Relaxed surfaces of InPdSb (F-43m)

Miller indices refer to the conventional cell with roughly a = 6.5 Å. A slab's termination, or an adsorbate's site, needn't be the most stable one. Unless it was free, the lattice is the bulk crystal's, which may come from another functional.

A (111) slab (4 In, 4 Pd and 4 Sb atoms), relaxed in r2SCAN+rVV10 with the first 6 atoms held:
12
Lattice="4.556 0 0 -2.278 3.9456 0 0 0 27.3599" pbc="T T F"
Sb 2.278 1.315 10.89
Pd 0 0 11.82
In 0 2.63 12.75
Sb 0 0 14.61
Pd 0 2.63 15.54
In 2.278 1.315 16.47
Sb 0 2.63 7.211
Pd 2.278 1.315 8.182
In 0 0 8.918
Sb 0 2.63 18.351
Pd 2.278 1.315 19.17
In 0 0 20.25

A (110) slab (7 In, 7 Pd and 7 Sb atoms), relaxed in r2SCAN+rVV10:
21
Lattice="4.556 0 0 0 6.4432 0 0 0 28.008" pbc="T T F"
Sb 0 3.289 7.137
In 0 6.418 7.105
Pd 2.278 1.66 7.367
Sb 2.278 6.42 9.436
In 2.278 3.276 9.45
Pd 0 4.794 9.544
Pd 2.278 1.596 11.698
In 0 6.436 11.728
Sb 0 3.186 11.761
In 2.278 3.202 14.004
Pd 0 4.824 14.004
Sb 2.278 6.419 14.004
Sb 0 3.186 16.247
Pd 2.278 1.596 16.31
In 0 6.436 16.28
Pd 0 4.794 18.464
In 2.278 3.276 18.558
Sb 2.278 6.42 18.572
Pd 2.278 1.66 20.641
Sb 0 3.289 20.871
In 0 6.418 20.903

A (210) slab (20 In, 20 Pd and 20 Sb atoms), relaxed in r2SCAN+rVV10:
60
Lattice="6.4432 0 0 0 14.4073 0 0 0 28.7473" pbc="T T F"
Pd 4.832 1.536 7.711
In 0.142 13.95 7.928
In 3.298 7.058 7.971
Sb 6.333 7.129 7.997
Sb 3.107 14.021 7.965
Pd 1.557 5.09 8.822
Pd 4.825 12.003 8.875
In 0.114 9.908 9.083
In 3.14 2.853 9.226
Sb 3.166 9.9 9.239
Sb 0.043 2.819 9.267
Pd 1.633 0.634 10.177
Pd 4.843 7.851 10.291
In 6.387 5.715 10.836
Sb 0.012 12.868 10.843
In 3.188 12.89 10.82
Sb 3.231 5.678 10.853
Pd 4.859 3.518 11.49
Pd 1.628 10.728 11.509
Sb 3.25 1.402 12.201
In 6.437 1.392 12.166
In 3.209 8.635 12.242
Sb 0.018 8.626 12.276
Pd 4.821 13.635 12.948
Pd 1.608 6.437 12.954
In 3.244 4.292 13.649
Sb 6.439 4.287 13.668
In 0.013 11.499 13.669
Sb 3.216 11.491 13.689
Pd 1.625 2.151 14.322
Pd 4.846 9.375 14.426
In 3.235 0.026 15.078
Sb 6.437 0.035 15.059
In 0.023 7.234 15.098
Sb 3.217 7.239 15.079
Pd 4.83 5.089 15.794
Pd 1.6 12.298 15.799
Sb 3.24 2.9 16.471
In 6.431 2.891 16.505
Sb 0.028 10.124 16.547
In 3.215 10.134 16.582
Pd 4.85 0.798 17.238
Pd 1.637 8.008 17.257
Sb 0.01 5.848 17.894
In 3.165 5.811 17.911
In 6.41 13.043 17.928
Sb 3.234 13.065 17.904
Pd 1.622 3.675 18.456
Pd 4.854 10.892 18.571
Sb 6.387 1.625 19.508
Sb 3.265 8.707 19.48
In 6.362 8.673 19.521
In 3.335 1.618 19.665
Pd 4.779 6.436 19.926
Pd 1.604 13.93 19.872
Sb 3.111 4.397 20.75
In 0.076 4.468 20.777
Sb 6.328 11.912 20.782
In 3.363 11.983 20.819
Pd 1.61 9.99 21.036

A (100) slab (10 In, 10 Pd and 10 Sb atoms), relaxed in r2SCAN+rVV10:
30
Lattice="6.4432 0 0 0 6.4432 0 0 0 30.4479" pbc="T T F"
Pd 1.611 4.832 7.931
Sb 3.322 0.09 8.822
In 6.298 0.144 8.781
In 3.366 3.077 8.781
Sb 6.342 3.131 8.822
Pd 1.611 1.611 10.527
Pd 4.832 4.832 10.551
In 0.014 3.23 12.016
In 3.207 6.435 12.016
Sb 3.206 3.229 12.066
Sb 0.016 6.435 12.066
Pd 4.832 1.611 13.609
Pd 1.611 4.832 13.661
Sb 3.232 0 15.224
In 6.431 0 15.224
In 3.233 3.222 15.224
Sb 6.432 3.222 15.224
Pd 1.611 1.611 16.787
Pd 4.832 4.832 16.839
Sb 0.016 0.008 18.382
In 3.207 0.009 18.432
In 0.014 3.213 18.432
Sb 3.206 3.214 18.382
Pd 4.832 1.611 19.897
Pd 1.611 4.832 19.92
Sb 6.342 3.312 21.626
Sb 3.322 6.353 21.626
In 3.366 3.366 21.667
In 6.298 6.299 21.667
Pd 1.611 1.611 22.517

A (331) slab (10 In, 10 Pd and 10 Sb atoms), relaxed in r2SCAN+rVV10 with the first 12 atoms held:
30
Lattice="4.556 0 0 2.278 9.9296 0 0 0 28.3825" pbc="T T F"
Sb 4.556 4.181 11.604
Pd 2.278 2.613 11.974
In 4.556 1.045 12.344
Sb 2.278 7.839 13.083
Pd 4.556 6.271 13.452
In 2.278 4.703 13.822
Sb 2.278 1.568 14.561
Pd 0 0 14.93
In 4.556 8.362 15.3
Sb 4.556 5.226 16.039
Pd 2.278 3.658 16.409
In 4.556 2.09 16.778
Sb 4.56 3.058 7.27
Pd 2.28 1.575 7.813
In 2.279 9.917 7.918
Sb 2.279 6.866 8.542
Pd 4.558 5.255 9.017
In 2.281 3.76 9.355
Sb 2.279 0.463 10.199
Pd 2.278 8.844 10.581
In 4.555 7.279 10.785
Sb 2.277 8.908 17.55
Pd 4.554 7.318 17.82
In 2.276 5.826 18.188
Sb 2.277 2.613 19.001
Pd 4.554 1.022 19.328
In 4.553 9.366 19.907
Sb 4.554 6.349 20.471
Pd 2.275 4.799 20.594
In 4.553 3.201 21.152

A (221) slab (10 In, 10 Pd and 10 Sb atoms), relaxed in r2SCAN+rVV10 with the first 10 atoms held:
30
Lattice="4.556 0 0 0 13.668 0 0 0 25.0786" pbc="T T F"
Pd 0 12.909 10.929
Sb 0 4.556 11.465
In 2.278 11.39 11.465
Pd 2.278 3.037 12.002
In 0 1.519 12.539
Sb 2.278 8.353 12.539
Pd 0 6.834 13.076
In 2.278 5.315 13.613
Sb 0 12.149 13.613
Pd 2.278 10.631 14.15
Sb 0 3.03 7.273
Pd 2.278 1.604 7.933
In 0 13.658 8.192
Sb 2.278 6.863 8.283
Pd 0 5.345 8.845
Sb 0 10.708 9.225
In 2.278 3.918 9.285
Pd 2.278 9.165 9.905
In 0 7.644 10.323
Sb 2.278 0.731 10.415
In 0 9.164 14.642
Sb 2.278 2.251 14.696
Pd 0 0.713 15.182
Sb 0 6.06 15.761
In 2.278 12.896 15.956
Pd 2.278 4.559 16.187
In 0 2.981 16.905
Sb 2.278 9.943 16.86
Pd 0 8.384 17.139
In 2.278 6.88 17.832

A (310) slab (11 In, 11 Pd and 11 Sb atoms), relaxed in r2SCAN+rVV10:
33
Lattice="6.4432 0 0 0 10.1875 0 0 0 24.5275" pbc="T T F"
In 0.058 3.884 7.255
Sb 3.067 3.887 7.259
Pd 1.659 8.706 7.799
In 3.403 6.738 8.02
Sb 6.365 6.824 8.115
Pd 4.763 2.111 8.399
In 6.389 0.011 9.121
Sb 3.245 0.002 9.18
Pd 1.632 4.989 9.439
Pd 4.832 8.132 10.25
Sb 0.016 2.966 10.318
In 3.179 3.008 10.339
In 6.439 6.15 11.214
Pd 1.622 0.949 11.289
Sb 3.243 6.129 11.255
Pd 4.859 4.075 12.264
In 3.256 9.169 12.264
Sb 6.437 9.169 12.264
Pd 1.622 7.201 13.239
Sb 3.243 2.021 13.272
In 6.439 2 13.313
In 3.179 5.142 14.189
Sb 0.016 5.184 14.209
Pd 4.832 0.018 14.278
Pd 1.632 3.161 15.088
Sb 3.245 8.148 15.347
In 6.389 8.139 15.406
Pd 4.763 6.039 16.128
Sb 6.365 1.326 16.413
In 3.403 1.412 16.507
Pd 1.659 9.631 16.729
In 0.058 4.266 17.273
Sb 3.067 4.263 17.269

A (211) slab (10 In, 10 Pd and 10 Sb atoms), relaxed in r2SCAN+rVV10 with the first 12 atoms held:
30
Lattice="4.556 0 0 0 11.1599 0 0 0 26.1768" pbc="T T F"
Sb 2.278 1.86 11.116
Pd 2.278 4.65 11.116
In 2.278 7.44 11.116
Pd 0 0.93 12.431
In 0 3.72 12.431
Sb 0 9.3 12.431
In 2.278 0 13.746
Sb 2.278 5.58 13.746
Pd 2.278 8.37 13.746
Sb 0 1.86 15.061
Pd 0 4.65 15.061
In 0 7.44 15.061
Sb 0 1.78 7.226
In 0 7.235 7.165
Pd 0 4.5 7.532
In 2.278 3.525 8.433
Sb 2.278 9.17 8.404
Pd 2.278 0.776 8.574
In 0 11.097 9.751
Sb 0 5.596 9.902
Pd 0 8.365 9.894
Pd 2.278 0.974 16.298
In 2.278 3.7 16.282
Sb 2.278 9.401 16.344
Pd 0 8.545 17.575
Sb 0 5.676 17.72
In 0 0.16 18.09
Pd 2.278 4.718 18.681
Sb 2.278 1.969 18.879
In 2.278 7.575 18.9

A (531) slab (10 In, 10 Pd and 10 Sb atoms), relaxed in r2SCAN+rVV10 with the first 12 atoms held:
30
Lattice="7.8912 0 0 -1.3152 7.7809 0 0 0 24.6864" pbc="T T F"
In 3.946 6.002 10.437
Pd 3.946 0.667 10.71
Sb 2.63 3.112 10.982
In 1.315 0.222 11.526
Pd 0 2.668 11.799
Sb 6.576 5.113 12.071
In 5.261 2.223 12.615
Pd 3.946 4.669 12.888
Sb 2.63 7.114 13.16
In 1.315 4.224 13.705
Pd 0 6.669 13.977
Sb 0 1.334 14.249
In 7.611 0.162 7.151
Sb 5.203 5.038 7.734
Pd 6.283 2.565 7.779
In 3.651 2.027 8.176
Pd 2.614 4.557 8.672
Sb 1.236 6.984 8.662
In 0.011 4.092 9.235
Pd 6.544 6.503 9.741
Sb 6.525 1.151 9.967
In 5.295 6.258 14.71
Pd 5.271 0.863 14.915
Sb 3.949 3.305 15.427
Pd 1.343 2.798 16.01
In 2.722 0.341 16.157
Sb 0.184 5.287 16.44
Pd 5.479 4.896 16.926
In 6.607 2.319 17.003
Sb 4.126 7.325 17.368

A (531) slab (10 In, 10 Pd and 10 Sb atoms), relaxed in r2SCAN+rVV10 with the first 12 atoms held:
30
Lattice="7.8912 0 0 -1.3152 7.7809 0 0 0 24.9587" pbc="T T F"
Pd 6.576 6.447 10.437
Sb 6.576 1.112 10.71
In 3.946 6.002 11.254
Pd 3.946 0.667 11.526
Sb 2.63 3.112 11.799
In 1.315 0.222 12.343
Pd 0 2.668 12.615
Sb 6.576 5.113 12.888
In 5.261 2.223 13.432
Pd 3.946 4.669 13.705
Sb 2.63 7.114 13.977
In 1.315 4.224 14.521
Pd 2.119 0.755 7.585
Sb 1.163 3.156 7.55
In 7.469 0.025 7.925
Pd 6.542 2.583 8.461
Sb 5.194 4.983 8.469
In 3.928 2.093 8.983
Pd 2.592 4.529 9.447
Sb 1.282 6.953 9.611
In -0.008 4.093 10.213
Pd 0.015 6.613 14.668
Sb 0.045 1.228 15.014
Pd 5.309 0.827 15.785
In 5.291 6.124 15.949
Sb 4.028 3.319 16.184
Pd 1.404 2.798 16.734
In 2.699 0.328 16.795
Sb 0.112 5.337 17.147
In 6.699 2.41 17.674

A (210) slab (10 In, 10 Pd and 10 Sb atoms), relaxed in r2SCAN+rVV10 with the first 12 atoms held:
30
Lattice="6.4432 0 0 -3.2216 7.2037 0 0 0 28.027" pbc="T T F"
Pd -1.611 3.602 11.492
In 0 1.441 12.213
Sb 3.222 1.441 12.213
Pd 1.611 6.483 12.933
Sb 0 4.322 13.653
In 3.222 4.322 13.653
Pd 1.611 2.161 14.374
Sb 0 0 15.094
In 3.222 0 15.094
Pd -1.611 5.043 15.814
In 0 2.881 16.535
Sb 3.222 2.881 16.535
Pd 4.783 1.642 7.64
In 3.333 6.885 7.886
Sb -0.194 6.961 7.91
Pd 1.521 5.015 8.81
Sb -0.007 2.812 9.275
In 3.124 2.86 9.255
Pd 1.603 0.683 10.193
Sb 3.201 5.726 10.809
In -0.064 5.765 10.819
Pd 4.854 0.782 17.241
Sb 0.019 5.834 17.893
In 3.172 5.796 17.953
Pd 1.599 3.638 18.533
Sb -0.043 1.53 19.513
In 3.318 1.55 19.687
Pd -1.61 6.578 19.897
Sb 3.182 4.432 20.728
In 0.064 4.521 20.774

A (211) slab (20 In, 20 Pd and 20 Sb atoms), relaxed in r2SCAN+rVV10 with the first 18 atoms held:
60
Lattice="4.556 0 0 0 22.3198 0 0 0 27.492" pbc="T T F"
Pd 0 0.93 12.431
In 0 3.72 12.431
Sb 0 9.3 12.431
Pd 0 12.09 12.431
In 0 14.88 12.431
Sb 0 20.46 12.431
In 2.278 0 13.746
Sb 2.278 5.58 13.746
Pd 2.278 8.37 13.746
In 2.278 11.16 13.746
Sb 2.278 16.74 13.746
Pd 2.278 19.53 13.746
Sb 0 1.86 15.061
Pd 0 4.65 15.061
In 0 7.44 15.061
Sb 0 13.02 15.061
Pd 0 15.81 15.061
In 0 18.6 15.061
In 0 7.239 7.16
Sb 0 1.806 7.295
Pd 0 4.518 7.547
Sb 2.278 9.189 8.333
In 2.278 14.671 8.432
In 2.278 3.533 8.471
Pd 2.278 0.779 8.65
Sb 2.278 20.339 8.559
Pd 2.278 11.898 8.732
Sb 0 16.603 9.722
In 0 22.149 9.736
In 0 11.095 9.756
Sb 0 5.596 9.917
Pd 0 8.356 9.869
Pd 0 19.406 9.892
Pd 2.278 4.641 11.143
In 2.278 7.489 11.079
In 2.278 18.517 11.067
Sb 2.278 1.841 11.157
Sb 2.278 12.993 11.154
Pd 2.278 15.774 11.189
Sb 2.278 9.402 16.343
Pd 2.278 12.144 16.318
In 2.278 14.886 16.34
Sb 2.278 20.445 16.332
Pd 2.278 0.965 16.372
In 2.278 3.739 16.374
Pd 0 8.596 17.589
Pd 0 19.563 17.569
In 0 22.274 17.561
Sb 0 5.768 17.67
Sb 0 16.796 17.745
In 0 11.378 18.055
Pd 2.278 4.766 18.837
Pd 2.278 15.98 18.77
Sb 2.278 13.195 18.9
Sb 2.278 1.903 19.038
In 2.278 7.68 19.039
In 2.278 18.732 19.284
Pd 0 0.914 19.98
In 0 3.783 20.159
Sb 0 20.508 20.166

A (311) slab (8 In, 8 Pd and 8 Sb atoms), relaxed in r2SCAN+rVV10 with the first 10 atoms held:
24
Lattice="4.556 0 0 -2.278 7.5553 0 0 0 28.9101" pbc="T T F"
Pd 0 5.495 11.541
Sb 0 2.747 12.027
In 2.278 4.808 12.998
Pd 2.278 2.061 13.484
Sb 0 6.868 13.969
In 0 1.374 14.941
Pd 2.278 6.182 15.426
Sb 2.278 3.434 15.912
In 0 5.495 16.883
Pd 0 2.747 17.369
In 2.278 7.339 7.156
Sb 2.278 1.935 8.033
Pd 2.278 4.683 7.962
In 0 4.013 9.077
Pd 0 1.329 9.669
Sb 2.278 6.171 10.15
In 2.278 0.698 11.009
Sb 0 0.007 17.805
In 2.278 2.063 18.781
Pd 0 6.917 19.178
Sb 0 4.214 19.835
Pd 2.278 3.57 20.974
In 2.278 6.416 20.965
Sb 2.278 0.802 21.56

A (511) slab (20 In, 20 Pd and 20 Sb atoms), relaxed in r2SCAN+rVV10 with the first 22 atoms held:
60
Lattice="9.112 0 0 -2.278 11.8368 0 0 0 26.7399" pbc="T T F"
In 0 8.768 11.2
In 4.556 8.768 11.2
Sb 2.278 10.96 11.82
Sb 6.834 10.96 11.82
Pd 0 6.138 12.13
Pd 4.556 6.138 12.13
In 2.278 1.315 12.44
In 6.834 1.315 12.44
Sb 0 3.507 13.06
Sb 4.556 3.507 13.06
Pd 0 10.522 13.37
Pd 4.556 10.522 13.37
In 2.278 5.699 13.68
In 6.834 5.699 13.68
Sb 0 7.891 14.3
Sb 4.556 7.891 14.3
Pd 2.278 3.069 14.61
Pd 6.834 3.069 14.61
In 2.278 10.083 14.92
In 6.834 10.083 14.92
Sb 2.278 0.438 15.54
Sb 6.834 0.438 15.54
In 2.24 7.205 7.482
In 6.862 7.256 7.481
Pd 4.557 11.832 7.984
Sb 4.554 9.24 8.084
Sb -0.006 9.432 8.118
In -2.004 11.742 8.644
Pd 2.272 4.753 8.709
Pd 6.851 4.807 8.672
In 2.008 11.737 8.651
Sb 2.28 2.113 9.213
Sb 6.836 2.204 9.333
Pd 2.264 9.15 9.778
Pd 6.843 9.167 9.785
In 4.57 4.313 9.945
In -0.006 4.304 9.973
Sb 2.28 6.552 10.644
Sb 6.837 6.568 10.64
Pd 0.026 1.716 10.962
Pd 4.533 1.727 10.962
Pd 2.318 7.482 15.762
Pd 6.807 7.524 15.788
In 0 2.602 16.117
In 4.554 2.55 16.115
Sb 2.275 4.892 16.796
Sb 6.828 4.935 16.772
Pd 0.049 0.01 17.01
Pd 2.205 11.783 17.073
In 4.556 7.091 17.488
In -0.005 7.207 17.462
Pd -0.076 9.975 17.811
Pd 4.562 4.417 18.015
Pd -0.015 4.51 17.991
Sb 2.417 9.19 18.058
Sb 6.53 9.296 18.158
In 4.567 11.705 18.664
In 2.234 0.587 18.877
Sb -0.216 2.067 19.14
Sb 4.74 1.993 19.152

A (331) slab (20 In, 20 Pd and 20 Sb atoms), relaxed in r2SCAN+rVV10 with the first 26 atoms held:
60
Lattice="9.112 0 0 2.278 9.9296 0 0 0 29.1216" pbc="T T F"
In 4.556 1.045 11.604
In 9.112 1.045 11.604
Sb 2.278 7.839 12.344
Sb 6.834 7.839 12.344
Pd 4.556 6.271 12.713
Pd 9.112 6.271 12.713
In 2.278 4.703 13.083
In 6.834 4.703 13.083
Sb 2.278 1.568 13.822
Sb 6.834 1.568 13.822
Pd 0 0 14.191
Pd 4.556 0 14.191
In 4.556 8.362 14.561
In 9.112 8.362 14.561
Sb 4.556 5.226 15.3
Sb 9.112 5.226 15.3
Pd 2.278 3.658 15.669
Pd 6.834 3.658 15.669
In 4.556 2.09 16.039
In 9.112 2.09 16.039
Sb 2.278 8.884 16.778
Sb 6.834 8.884 16.778
Pd 4.556 7.317 17.148
Pd 9.112 7.317 17.148
In 2.278 5.749 17.517
In 6.834 5.749 17.517
In 2.285 9.863 7.129
Sb 2.279 6.827 7.948
Sb 6.835 6.796 7.985
Pd 4.546 5.304 8.535
Pd 9.124 5.308 8.529
In 2.274 3.7 8.612
In 6.84 3.744 8.65
Sb 2.302 0.617 9.289
Sb 6.815 0.629 9.266
Pd 6.842 8.962 9.794
Pd 2.28 8.943 9.863
In 4.569 7.452 10.106
In 9.107 7.453 10.105
Sb 4.553 4.147 10.912
Sb 9.118 4.155 10.91
Pd 2.274 2.592 11.308
Pd 6.839 2.599 11.29
Sb 6.831 2.617 18.261
Sb 2.278 2.656 18.286
Pd 4.546 1.056 18.546
Pd 9.115 1.047 18.559
In 4.561 9.49 18.881
In 9.102 9.497 18.874
Sb 4.645 6.301 19.835
Sb 9.012 6.316 19.832
Pd 6.817 4.632 19.985
Pd 2.292 4.738 20.035
In 4.545 3.059 20.62
In 9.125 3.163 20.57
Sb 4.552 0.07 21.189
Sb 9.116 0.219 21.249
Pd 4.49 8.589 21.295
Pd 9.176 8.604 21.287
In 2.275 6.957 21.736

A (511) slab (10 In, 10 Pd and 10 Sb atoms), relaxed in r2SCAN+rVV10 with the first 10 atoms held:
30
Lattice="4.556 0 0 -2.278 11.8368 0 0 0 26.4299" pbc="T T F"
In 0 8.768 11.2
Sb 2.278 10.96 11.82
Pd 0 6.138 12.13
In 2.278 1.315 12.44
Sb 0 3.507 13.06
Pd 0 10.522 13.37
In 2.278 5.699 13.68
Sb 0 7.891 14.3
Pd 2.278 3.069 14.61
In 2.278 10.083 14.92
In 2.274 7.248 7.46
Pd 2.272 0.078 7.647
Sb -0.005 9.318 8.03
Pd 2.274 4.809 8.658
In 2.272 11.715 8.864
Sb 2.275 2.19 9.233
Pd 2.277 9.132 9.769
In -0.004 4.335 9.94
Sb 2.279 6.556 10.642
Pd 0 1.748 10.949
Sb 2.278 0.435 15.456
Pd 2.28 7.504 15.75
In 0 2.606 16.114
Sb 2.279 4.929 16.782
Pd 2.276 11.832 17.024
In 0.007 7.253 17.573
Pd 0.002 4.507 18
Sb 2.291 9.188 18.017
In 2.276 0.18 18.624
Sb 0 2.022 19.106
